Relaxed crystal structures

LuYO3 (P63/mmc), relaxed in r2SCAN0:
{"group": "P6_3/mmc", "cell": {"a": 3.64, "c": 12.661}, "sites": [["Lu", "2c", "1/3", "2/3", 0.25], ["Y", "2a", 0, 0, 0], ["O", "2b", 0, 0, 0.25], ["O", "4f", "1/3", "2/3", 0.078]]}

Lu8Y7SbO24 (P-3m1), relaxed in r2SCAN0:
{"group": "P-3m1", "cell": {"a": 7.284, "c": 12.688}, "sites": [["Lu", "2d", "1/3", "2/3", 0.2495], ["Lu", "6i", 0.1665, 0.8335, 0.7515], ["Y", "1a", 0, 0, 0], ["Y", "3e", 0.5, 0, 0], ["Y", "3f", 0.5, 0, 0.5], ["Sb", "1b", 0, 0, 0.5], ["O", "2c", 0, 0, 0.2437], ["O", "2d", "1/3", "2/3", 0.0783], ["O", "2d", "1/3", "2/3", 0.4218], ["O", "6i", 0.1673, 0.8327, 0.9226], ["O", "6i", 0.1678, 0.8322, 0.5789], ["O", "6i", 0.5, 0.5, 0.2492]]}

Lu8Y7GaO24 (P-3m1), relaxed in r2SCAN:
{"group": "P-3m1", "cell": {"a": 7.244, "c": 12.585}, "sites": [["Lu", "2d", "1/3", "2/3", 0.2567], ["Lu", "6i", 0.1645, 0.8355, 0.7469], ["Y", "1a", 0, 0, 0], ["Y", "3e", 0.5, 0, 0], ["Y", "3f", 0.5, 0, 0.5], ["Ga", "1b", 0, 0, 0.5], ["O", "2c", 0, 0, 0.2265], ["O", "2d", "1/3", "2/3", 0.0858], ["O", "2d", "1/3", "2/3", 0.432], ["O", "6i", 0.1494, 0.8506, 0.5766], ["O", "6i", 0.171, 0.829, 0.9217], ["O", "6i", 0.4994, 0.5006, 0.7344]]}

Lu8Y7MnO24 (C2/m), relaxed in r2SCAN0:
{"group": "C2/m", "cell": {"a": 12.669, "b": 7.171, "c": 12.565, "beta": 90.49}, "sites": [["Lu", "4i", 0.1646, 0, 0.255], ["Lu", "4i", 0.3284, 0, 0.7501], ["Lu", "8j", 0.0804, 0.2571, 0.7466], ["Y", "2a", 0, 0, 0], ["Y", "2b", 0, 0.5, 0], ["Y", "2c", 0, 0, 0.5], ["Y", "4e", 0.25, 0.25, 0], ["Y", "4f", 0.25, 0.25, 0.5], ["Mn", "2d", 0, 0.5, 0.5], ["O", "4i", 0.0031, 0, 0.7275], ["O", "4i", 0.1625, 0, 0.4292], ["O", "4i", 0.1632, 0, 0.0834], ["O", "4i", 0.3241, 0, 0.5827], ["O", "4i", 0.3287, 0, 0.9251], ["O", "4i", 0.4923, 0, 0.7695], ["O", "8j", 0.0747, 0.2883, 0.573], ["O", "8j", 0.0836, 0.2449, 0.9203], ["O", "8j", 0.2459, 0.256, 0.744]]}

Lu8Y7CrO24 (P-3m1), relaxed in r2SCAN0:
{"group": "P-3m1", "cell": {"a": 7.229, "c": 12.534}, "sites": [["Lu", "2d", "1/3", "2/3", 0.257], ["Lu", "6i", 0.1644, 0.8356, 0.7467], ["Y", "1a", 0, 0, 0], ["Y", "3e", 0.5, 0, 0], ["Y", "3f", 0.5, 0, 0.5], ["Cr", "1b", 0, 0, 0.5], ["O", "2c", 0, 0, 0.2258], ["O", "2d", "1/3", "2/3", 0.0855], ["O", "2d", "1/3", "2/3", 0.4321], ["O", "6i", 0.1496, 0.8504, 0.5759], ["O", "6i", 0.1711, 0.8289, 0.9219], ["O", "6i", 0.4993, 0.5007, 0.734]]}

Lu8Y7MoO24 (P-3m1), relaxed in r2SCAN0:
{"group": "P-3m1", "cell": {"a": 7.254, "c": 12.582}, "sites": [["Lu", "2d", "1/3", "2/3", 0.2541], ["Lu", "6i", 0.1652, 0.8348, 0.7486], ["Y", "1a", 0, 0, 0], ["Y", "3e", 0.5, 0, 0], ["Y", "3f", 0.5, 0, 0.5], ["Mo", "1b", 0, 0, 0.5], ["O", "2c", 0, 0, 0.231], ["O", "2d", "1/3", "2/3", 0.0827], ["O", "2d", "1/3", "2/3", 0.4278], ["O", "6i", 0.1577, 0.8423, 0.5763], ["O", "6i", 0.1698, 0.8302, 0.9222], ["O", "6i", 0.4995, 0.5005, 0.7406]]}

Lu8Y7ScO24 (P-3m1), relaxed in r2SCAN0:
{"group": "P-3m1", "cell": {"a": 7.249, "c": 12.612}, "sites": [["Lu", "2d", "1/3", "2/3", 0.2535], ["Lu", "6i", 0.1656, 0.8344, 0.7486], ["Y", "1a", 0, 0, 0], ["Y", "3e", 0.5, 0, 0], ["Y", "3f", 0.5, 0, 0.5], ["Sc", "1b", 0, 0, 0.5], ["O", "2c", 0, 0, 0.2357], ["O", "2d", "1/3", "2/3", 0.0821], ["O", "2d", "1/3", "2/3", 0.4273], ["O", "6i", 0.1574, 0.8426, 0.5771], ["O", "6i", 0.1691, 0.8309, 0.9221], ["O", "6i", 0.4997, 0.5003, 0.7419]]}

Lu8Y7BiO24 (P-3m1), relaxed in r2SCAN0:
{"group": "P-3m1", "cell": {"a": 7.296, "c": 12.71}, "sites": [["Lu", "2d", "1/3", "2/3", 0.2482], ["Lu", "6i", 0.1669, 0.8331, 0.7521], ["Y", "1a", 0, 0, 0], ["Y", "3e", 0.5, 0, 0], ["Y", "3f", 0.5, 0, 0.5], ["Bi", "1b", 0, 0, 0.5], ["O", "2c", 0, 0, 0.2489], ["O", "2d", "1/3", "2/3", 0.0769], ["O", "2d", "1/3", "2/3", 0.42], ["O", "6i", 0.1664, 0.8336, 0.9227], ["O", "6i", 0.1715, 0.8285, 0.5799], ["O", "6i", 0.4999, 0.5001, 0.2462]]}
